Relaxed structures from a DFT study of F on O's site in amorphous In-Ga-Zn oxide (In:Ga:Zn = 3:1:2)

They can include metastable forms and reference structures, such as a clean host or a free molecule. Learned potentials proposed many of the starting structures, and made any amorphous part.

A periodic cell (FGa12In36O95Zn24, charge +1), relaxed in r2SCAN:
168
Lattice="13.0442 0 0 0 13.0442 0 0 0 13.0442" pbc="T T T"
O 3.409 0.069 0.142
O 11.78 9.941 0.105
O 8.963 9.694 0.211
O 5.95 1.488 0.251
O 8.888 1.751 0.547
In 2.217 11.408 0.519
O 1.239 8.004 0.743
Ga 12.201 1.408 0.767
O 0.941 1.716 0.847
In 7.585 0.175 0.903
O 9.556 4.317 0.949
O 8.179 6.96 1.014
In 10.33 11.229 1.078
O 11.793 12.738 1.241
O 6.349 4.464 1.261
O 3.653 5.62 1.273
Ga 7.98 8.711 1.39
O 6.137 9.027 1.428
O 3.502 2.463 1.528
Zn 5.33 6.995 1.659
O 4.12 11.269 1.747
In 9.976 6.159 1.758
In 12.727 8.95 1.792
In 4.548 0.596 1.862
Ga 9.469 2.786 1.972
O 11.297 2.439 2.109
Zn 4.478 4.051 2.119
O 8.762 12.03 2.144
In 2.253 6.918 2.222
O 1.265 11.318 2.398
O 11.34 7.502 2.525
O 6.361 0.232 2.759
In 1.878 1.982 2.757
O 11.465 10.377 2.795
O 3.909 8.018 2.854
In 4.835 9.844 3.032
O 8.619 9.085 3.065
In 12.527 12.228 3.146
O 8.302 2.805 3.335
O 0.91 3.794 3.262
In 7.212 4.691 3.345
Ga 12.268 3.067 3.542
F 11.519 4.945 3.451
O 5.986 6.525 3.497
O 0.844 8.051 3.471
O 8.812 6.036 3.64
Zn 2.689 11.845 3.629
O 3.272 0.62 3.749
O 0.163 1.197 3.662
O 5.485 3.439 3.665
O 2.816 5.687 3.892
In 7.906 11.451 3.892
Zn 10.342 9.346 4.053
In 6.792 1.658 4.27
In 12.316 6.835 4.268
In 7.252 8.015 4.264
O 6.394 10.114 4.319
O 3.459 10.358 4.546
Zn 1.842 9.179 4.746
Ga 1.721 4.524 4.763
In 4.162 6.947 4.892
O 11.556 12.534 4.917
O 7.889 0.059 5.163
O 11.931 2.997 5.339
O 9.245 10.514 5.314
Zn 4.769 3.894 5.406
O 11.473 8.413 5.357
O 2.833 3.274 5.502
O 7.495 4.371 5.632
Zn 8.878 5.754 5.602
O 0.388 5.563 5.667
O 0.962 10.643 5.72
In 12.537 1.091 5.837
O 5.478 8.247 5.907
In 3.428 1.289 6.04
O 5.517 2.046 5.982
O 2.639 7.951 5.98
O 8.096 7.626 6.067
In 4.588 10.135 6.345
O 1.399 0.544 6.363
O 4.836 5.548 6.43
In 10.269 12.084 6.431
Zn 12.003 4.413 6.612
Zn 12.598 9.676 6.608
O 10.494 5.721 6.703
O 3.643 12.131 6.696
Ga 1.765 11.83 6.846
Zn 1.273 6.978 6.906
Zn 7.295 12.609 6.927
In 8.199 9.629 6.998
Zn 10.982 7.565 7.134
O 6.359 10.966 7.19
O 11.005 0.825 7.315
In 7.06 3.174 7.258
In 6.355 6.98 7.42
O 7.756 1.229 7.747
O 12.845 8.027 7.669
O 11.825 11.111 7.694
O 8.99 11.465 7.95
Zn 10.022 2.187 8.095
O 9.779 8.669 8.098
O 3.585 1.499 8.209
Zn 3.992 5.319 8.178
O 8.086 6.107 8.319
O 11.444 3.837 8.399
Ga 9.87 5.106 8.422
O 2.244 6.389 8.45
O 4.006 9.734 8.404
O 8.796 3.585 8.519
O 7.119 8.688 8.625
Zn 3.767 12.705 8.595
O 1.581 11.825 8.702
O 5.94 4.083 8.782
Zn 12.662 12.547 8.847
Zn 3.293 7.989 8.901
O 4.975 6.897 9.128
O 0.062 1.325 9.183
O 3.062 3.979 9.222
In 10.46 10.378 9.186
In 5.859 10.353 9.268
In 1.953 2.086 9.425
Ga 8.648 7.662 9.446
Zn 0.076 8.096 9.587
In 7.754 0.675 9.703
O 10.256 6.471 9.667
Zn 7.332 4.96 9.853
In 4.705 2.95 10.012
O 7.218 11.791 10.034
In 12.109 2.817 10.24
In 1.653 5.304 10.196
O 1.869 8.733 10.192
O 4.301 11.819 10.196
In 2.474 10.706 10.316
O 9.511 1.506 10.424
O 11.38 12.041 10.387
O 6.08 1.485 10.516
O 11.866 9.315 10.457
O 12.98 6.41 10.573
O 9.117 9.3 10.569
O 0.94 3.436 10.786
O 7.647 6.702 10.833
Zn 5.865 7.529 10.785
O 3.287 1.613 11.025
Ga 11.311 5.935 11.119
O 10.886 4.168 11.185
O 6.085 9.455 11.242
Ga 10.461 0.225 11.411
Zn 12.564 10.813 11.529
O 2.805 6.351 11.571
In 4.933 0.206 11.685
O 7.545 4.03 11.733
In 7.909 10.706 11.65
O 1.19 11.604 11.758
O 4.747 3.942 11.942
In 10.498 8.665 12.028
O 11.491 1.61 12.11
In 9.409 3.142 12.111
Zn 2.099 8.106 12.065
O 3.186 9.854 12.395
O 9.294 12.239 12.392
Ga 4.124 5.574 12.515
Zn 2.471 1.859 12.75
Zn 7.387 5.916 12.674
O 5.509 6.8 12.665
O 10.789 6.771 12.675
O 6.356 11.85 12.783
Ga 6.229 3.276 12.89
In 5.12 10.131 12.994

A periodic cell (FGa12In36O95Zn24, charge +1), relaxed in HSE06:
168
Lattice="13.0442 0 0 0 13.0442 0 0 0 13.0442" pbc="T T T"
O 3.413 0.071 0.149
O 11.749 9.922 0.113
O 5.945 1.5 0.233
O 8.943 9.687 0.203
In 2.243 11.402 0.535
O 8.873 1.749 0.553
Ga 12.177 1.398 0.773
O 0.916 1.708 0.845
O 1.247 8.014 0.755
In 7.567 0.182 0.907
O 9.571 4.304 0.946
O 8.19 6.959 1.001
In 10.307 11.217 1.08
O 6.334 4.463 1.278
O 3.662 5.652 1.278
O 11.755 12.732 1.251
Ga 7.977 8.704 1.394
O 6.134 9.025 1.42
O 3.479 2.471 1.528
Zn 5.34 6.991 1.664
O 4.138 11.265 1.738
In 9.958 6.143 1.763
In 12.695 8.904 1.771
In 4.54 0.626 1.854
Ga 9.456 2.784 1.976
O 11.283 2.431 2.118
Zn 4.462 4.058 2.123
O 8.717 11.993 2.129
In 2.264 6.941 2.232
O 1.287 11.37 2.397
O 11.36 7.446 2.506
O 6.343 0.28 2.738
In 1.856 1.954 2.741
O 11.466 10.353 2.775
O 3.914 8.024 2.877
In 4.829 9.846 3.021
O 8.622 9.035 3.07
In 12.525 12.206 3.123
O 8.276 2.801 3.322
O 0.923 3.756 3.276
In 7.201 4.69 3.352
Ga 12.27 3.057 3.539
F 11.554 4.933 3.473
O 6.002 6.541 3.507
O 0.84 8.055 3.462
O 0.144 1.174 3.643
O 8.827 5.972 3.626
Zn 2.707 11.86 3.641
O 3.269 0.641 3.729
O 5.474 3.458 3.676
O 2.812 5.692 3.888
In 7.903 11.475 3.905
Zn 10.338 9.352 4.06
In 6.763 1.68 4.266
In 12.332 6.838 4.262
In 7.22 8.05 4.279
O 6.398 10.13 4.282
O 3.48 10.369 4.55
Zn 1.864 9.173 4.749
Ga 1.725 4.521 4.757
In 4.161 6.946 4.898
O 11.6 12.472 4.92
O 7.838 0.08 5.14
O 11.945 2.968 5.333
O 9.24 10.534 5.307
Zn 4.766 3.903 5.423
O 11.479 8.4 5.351
O 2.83 3.294 5.54
O 7.488 4.343 5.636
Zn 8.857 5.748 5.595
O 0.386 5.556 5.655
In 12.541 1.064 5.804
O 0.997 10.614 5.761
O 5.473 8.265 5.894
O 5.5 2.055 5.986
O 2.628 7.918 5.967
In 3.414 1.313 6.064
O 8.089 7.642 6.054
O 1.397 0.528 6.34
In 4.62 10.167 6.337
O 4.847 5.571 6.438
In 10.329 12.044 6.446
Zn 11.986 4.398 6.589
Zn 12.626 9.659 6.632
O 10.484 5.709 6.698
O 3.653 12.15 6.696
Zn 1.271 6.955 6.914
Ga 1.784 11.83 6.853
Zn 7.335 12.614 6.921
In 8.221 9.631 7.002
Zn 10.986 7.553 7.126
O 6.391 10.966 7.178
O 11.005 0.819 7.268
In 7.052 3.169 7.266
In 6.352 7.01 7.417
O 12.845 8.01 7.678
O 11.849 11.098 7.722
O 7.756 1.232 7.763
O 9.026 11.444 7.935
Zn 10.022 2.186 8.054
O 9.79 8.665 8.098
O 3.536 1.504 8.215
Zn 4.003 5.338 8.194
O 8.074 6.114 8.298
O 11.428 3.811 8.388
Ga 9.867 5.094 8.409
O 4.047 9.749 8.377
O 8.789 3.585 8.506
O 2.251 6.402 8.465
O 7.132 8.7 8.615
Zn 3.737 12.713 8.608
O 1.606 11.826 8.713
O 5.941 4.062 8.794
Zn 3.302 8.015 8.885
Zn 12.688 12.543 8.886
O 4.984 6.921 9.118
O 0.067 1.33 9.216
O 3.072 3.997 9.245
In 10.473 10.366 9.194
In 5.877 10.365 9.257
In 1.946 2.116 9.442
Ga 8.652 7.655 9.427
Zn 0.085 8.101 9.601
In 7.731 0.692 9.716
O 10.245 6.447 9.656
Zn 7.338 4.96 9.836
In 4.697 2.968 10.039
O 7.239 11.794 10.015
In 12.106 2.827 10.238
In 1.659 5.326 10.203
O 1.887 8.756 10.195
O 4.292 11.823 10.207
In 2.476 10.72 10.348
O 11.379 12.038 10.399
O 6.037 1.466 10.489
O 9.478 1.494 10.452
O 11.862 9.312 10.467
O 12.972 6.403 10.562
O 9.121 9.305 10.564
O 0.924 3.469 10.759
O 7.651 6.703 10.81
Zn 5.881 7.549 10.78
O 3.271 1.631 11.035
Ga 11.305 5.929 11.109
O 10.879 4.159 11.184
O 6.093 9.478 11.233
Ga 10.45 0.222 11.415
O 2.801 6.349 11.589
In 7.915 10.716 11.638
Zn 12.545 10.81 11.557
In 4.915 0.216 11.689
O 7.553 4.027 11.746
O 1.191 11.565 11.793
O 4.754 3.955 11.954
In 10.479 8.662 12.022
O 11.478 1.605 12.114
In 9.41 3.136 12.12
Zn 2.121 8.116 12.075
O 3.214 9.862 12.411
O 9.3 12.223 12.396
Ga 4.131 5.586 12.522
Zn 7.399 5.932 12.65
O 10.78 6.776 12.65
O 5.518 6.8 12.652
Zn 2.462 1.861 12.765
O 6.358 11.867 12.764
Ga 6.234 3.291 12.902
In 5.144 10.147 12.991

A periodic cell (FGa12In36O95Zn24, charge -1), relaxed in r2SCAN:
168
Lattice="13.0442 0 0 0 13.0442 0 0 0 13.0442" pbc="T T T"
O 11.768 10.008 0.069
O 3.335 0.083 0.183
O 8.917 9.654 0.184
O 5.92 1.502 0.283
In 2.231 11.302 0.523
O 8.957 1.713 0.661
O 1.354 8.203 0.733
In 7.561 0.191 0.91
Ga 12.145 1.488 0.901
O 0.89 1.763 0.918
O 9.656 4.254 0.98
O 8.152 6.929 1.004
In 10.283 11.223 1.049
O 6.341 4.472 1.232
O 3.683 5.648 1.272
O 11.684 12.812 1.306
Ga 7.924 8.679 1.378
O 6.078 8.986 1.429
O 3.451 2.475 1.561
In 9.995 6.178 1.634
O 4.184 11.232 1.576
Zn 5.261 7.012 1.678
In 12.801 9.033 1.795
In 4.506 0.573 1.904
Ga 9.556 2.762 2.083
F 0.429 5.667 2.089
O 8.673 11.94 2.094
Zn 4.438 4.062 2.156
In 2.139 6.843 2.202
O 1.17 11.019 2.311
O 11.404 2.529 2.368
O 11.224 7.633 2.431
O 6.352 0.215 2.746
In 1.843 1.9 2.8
O 11.346 10.333 2.763
O 3.831 7.995 2.911
In 4.655 9.888 3.001
O 8.502 9.036 3.078
In 12.435 12.064 3.111
In 7.235 4.688 3.292
O 8.298 2.774 3.363
O 6.012 6.523 3.478
O 0.791 8.055 3.482
O 5.512 3.441 3.646
O 9.006 5.784 3.552
Ga 12.055 3.84 3.681
O 0.756 0.402 3.805
O 3.403 0.63 3.794
O 0.843 3.369 3.808
O 2.843 5.575 3.908
Zn 10.306 9.117 3.948
In 7.896 11.398 3.881
Zn 2.266 12.017 3.866
In 12.288 6.602 3.998
In 6.798 1.613 4.257
In 7.052 8.134 4.309
O 6.253 10.19 4.269
O 3.335 10.487 4.506
Zn 1.783 9.21 4.678
O 11.327 12.776 4.709
Ga 1.839 4.445 4.937
In 4.088 6.943 4.884
O 7.918 0.007 5.157
O 11.527 8.299 5.245
O 9.264 10.439 5.251
O 11.707 3.028 5.369
Zn 4.929 3.93 5.427
Zn 8.926 5.733 5.511
In 12.604 1.167 5.555
O 7.432 4.44 5.629
O 0.904 10.781 5.641
O 3.037 3.321 5.726
O 0.576 5.44 5.89
O 5.437 8.264 5.877
O 5.598 2.033 5.976
O 8.069 7.583 5.996
O 2.629 8.05 5.971
In 3.492 1.309 6.069
In 4.524 10.167 6.289
In 10.287 12.095 6.315
O 4.851 5.603 6.446
O 1.365 0.689 6.502
Zn 12.582 9.644 6.469
Zn 12.117 4.447 6.663
O 10.502 5.692 6.695
O 3.59 12.167 6.697
Zn 1.281 7.003 6.881
Ga 1.685 11.924 6.861
Zn 7.307 12.562 6.93
Zn 11.017 7.544 7.014
In 8.241 9.6 6.956
O 6.35 10.921 7.134
In 7.15 3.139 7.232
O 11.238 0.75 7.293
In 6.375 6.948 7.38
O 12.854 8.068 7.628
O 11.821 11.089 7.581
O 7.653 1.168 7.77
O 9.028 11.457 7.847
Zn 10.37 2.28 7.856
O 9.811 8.63 8.045
Zn 3.953 5.334 8.145
O 3.636 1.511 8.277
O 8.977 3.476 8.271
O 8.084 6.05 8.332
Ga 9.872 5.098 8.383
O 4.021 9.757 8.374
O 11.563 3.872 8.456
O 2.263 6.431 8.451
O 7.149 8.666 8.576
Zn 3.742 12.697 8.601
O 1.553 11.861 8.705
Zn 12.519 12.684 8.686
O 6.025 4.018 8.789
Zn 3.316 8.018 8.885
O 4.996 6.892 9.108
In 10.488 10.374 9.11
O 3.069 3.995 9.215
In 5.884 10.364 9.218
O 0.063 1.321 9.375
In 1.948 2.097 9.444
Ga 8.666 7.652 9.421
Zn 0.082 8.126 9.542
O 10.246 6.455 9.639
In 7.761 0.721 9.729
Zn 7.258 5.019 9.894
O 7.288 11.785 9.949
In 4.709 2.917 9.966
In 1.657 5.337 10.183
O 1.87 8.75 10.151
O 4.315 11.833 10.192
In 12.136 2.857 10.349
In 2.463 10.73 10.302
O 11.342 12.087 10.329
O 11.88 9.352 10.418
O 12.966 6.433 10.531
O 9.145 9.307 10.518
O 6.076 1.485 10.583
O 9.459 1.536 10.562
O 0.98 3.483 10.836
O 7.648 6.727 10.834
Zn 5.858 7.547 10.765
O 3.265 1.637 11.067
Ga 11.304 5.942 11.081
O 10.851 4.186 11.211
O 6.125 9.469 11.19
Ga 10.481 0.248 11.442
Zn 12.549 10.881 11.475
O 2.793 6.37 11.572
In 7.933 10.722 11.601
In 4.876 0.22 11.722
O 7.554 4.028 11.749
O 1.196 11.592 11.769
O 4.751 3.967 11.895
Zn 2.12 8.149 12.037
In 10.519 8.707 12.007
O 11.482 1.644 12.201
In 9.407 3.115 12.182
O 3.252 9.873 12.275
O 9.313 12.223 12.38
Ga 4.114 5.583 12.506
O 5.489 6.822 12.626
O 10.759 6.793 12.614
Zn 7.325 5.908 12.679
O 6.38 11.88 12.717
Zn 2.431 1.874 12.8
Ga 6.196 3.277 12.872
In 5.166 10.132 12.953

A periodic cell (FGa12In36O95Zn24, charge -1), relaxed in HSE06:
168
Lattice="13.0442 0 0 0 13.0442 0 0 0 13.0442" pbc="T T T"
O 11.742 10.002 0.079
O 3.351 0.071 0.185
O 8.902 9.657 0.181
O 5.923 1.511 0.256
In 2.249 11.294 0.537
O 8.948 1.717 0.661
O 1.36 8.228 0.749
In 7.548 0.203 0.916
Ga 12.132 1.488 0.903
O 0.878 1.737 0.926
O 9.655 4.257 0.968
O 8.156 6.939 0.99
In 10.266 11.224 1.057
O 6.331 4.472 1.241
O 3.689 5.666 1.28
O 11.651 12.821 1.328
Ga 7.919 8.682 1.38
O 6.074 8.987 1.419
O 3.44 2.472 1.566
In 9.976 6.175 1.625
O 4.193 11.22 1.58
Zn 5.261 7.014 1.687
In 12.781 9.007 1.785
In 4.499 0.586 1.896
F 0.451 5.668 2.027
Ga 9.548 2.774 2.077
O 8.639 11.921 2.085
Zn 4.429 4.062 2.159
In 2.138 6.848 2.209
O 1.187 11.051 2.315
O 11.398 2.556 2.354
O 11.22 7.615 2.406
O 6.338 0.265 2.722
In 1.833 1.884 2.798
O 11.357 10.329 2.751
O 3.828 7.998 2.927
In 4.653 9.881 3
O 8.501 9.014 3.08
In 12.441 12.06 3.097
O 8.285 2.776 3.348
In 7.228 4.688 3.291
O 9.009 5.749 3.54
O 6.028 6.536 3.482
O 0.776 8.048 3.474
O 5.514 3.455 3.65
Ga 12.091 3.838 3.671
O 0.732 0.411 3.801
O 3.385 0.621 3.761
O 0.874 3.391 3.764
Zn 2.278 12.011 3.849
O 2.847 5.584 3.917
In 7.9 11.407 3.889
In 12.269 6.603 3.974
Zn 10.306 9.128 3.951
In 6.782 1.634 4.248
O 6.259 10.196 4.244
In 7.041 8.148 4.313
O 3.354 10.48 4.517
Zn 1.801 9.191 4.683
O 11.351 12.723 4.726
Ga 1.849 4.439 4.933
In 4.082 6.947 4.896
O 7.873 0.021 5.125
O 11.524 8.284 5.24
O 11.745 3.003 5.341
O 9.256 10.45 5.253
Zn 4.933 3.933 5.436
In 12.602 1.138 5.55
Zn 8.906 5.721 5.506
O 7.429 4.407 5.631
O 3.045 3.303 5.702
O 0.927 10.75 5.668
O 0.605 5.376 5.94
O 5.427 8.278 5.866
O 5.593 2.031 5.977
O 8.055 7.596 5.991
O 2.604 8.003 5.965
In 3.486 1.315 6.095
In 4.569 10.204 6.275
In 10.34 12.05 6.338
O 1.36 0.664 6.486
O 4.858 5.618 6.454
Zn 12.609 9.621 6.494
Zn 12.109 4.419 6.656
O 10.494 5.676 6.689
O 3.603 12.188 6.689
Zn 1.272 6.962 6.897
Ga 1.705 11.913 6.861
Zn 7.342 12.572 6.913
Zn 11.016 7.528 7.009
In 8.257 9.6 6.963
O 6.384 10.926 7.127
In 7.141 3.129 7.239
O 11.241 0.738 7.288
In 6.369 6.977 7.378
O 12.849 8.045 7.638
O 11.842 11.071 7.608
O 7.666 1.169 7.78
O 9.06 11.437 7.844
Zn 10.356 2.265 7.856
O 9.817 8.625 8.048
Zn 3.962 5.362 8.167
O 3.596 1.518 8.287
O 8.963 3.475 8.267
O 8.071 6.058 8.314
O 4.063 9.774 8.337
Ga 9.863 5.086 8.369
O 11.542 3.844 8.453
O 2.27 6.45 8.48
O 7.16 8.678 8.57
Zn 3.695 12.7 8.614
O 1.59 11.86 8.709
Zn 12.52 12.701 8.704
O 6.026 3.996 8.797
Zn 3.321 8.053 8.863
O 5.004 6.921 9.099
In 10.499 10.359 9.12
O 3.08 4.013 9.238
In 5.897 10.374 9.21
O 0.074 1.339 9.389
Ga 8.667 7.645 9.408
In 1.948 2.128 9.467
O 10.229 6.428 9.633
Zn 0.092 8.131 9.556
In 7.737 0.724 9.733
Zn 7.261 5.019 9.877
O 7.296 11.786 9.944
In 4.701 2.929 9.983
In 1.663 5.36 10.197
O 1.885 8.777 10.156
O 4.301 11.835 10.202
In 12.139 2.869 10.35
In 2.46 10.748 10.338
O 11.342 12.09 10.335
O 11.875 9.351 10.432
O 6.04 1.465 10.549
O 12.957 6.426 10.522
O 9.149 9.312 10.519
O 9.424 1.523 10.583
O 0.968 3.514 10.814
O 7.646 6.727 10.815
Zn 5.87 7.567 10.764
O 3.256 1.651 11.079
Ga 11.296 5.938 11.074
O 10.854 4.178 11.22
O 6.127 9.492 11.187
Ga 10.47 0.248 11.443
Zn 12.531 10.884 11.498
O 2.783 6.369 11.6
In 7.936 10.73 11.596
In 4.868 0.225 11.719
O 7.557 4.026 11.756
O 1.193 11.564 11.803
O 4.756 3.979 11.901
In 10.504 8.713 12.01
Zn 2.139 8.161 12.051
O 11.477 1.637 12.2
In 9.402 3.114 12.182
O 3.272 9.882 12.292
O 9.324 12.208 12.381
Ga 4.117 5.591 12.516
O 5.491 6.821 12.615
O 10.745 6.803 12.593
Zn 7.326 5.92 12.662
O 6.385 11.893 12.71
Zn 2.433 1.866 12.821
Ga 6.197 3.289 12.878
In 5.182 10.151 12.955
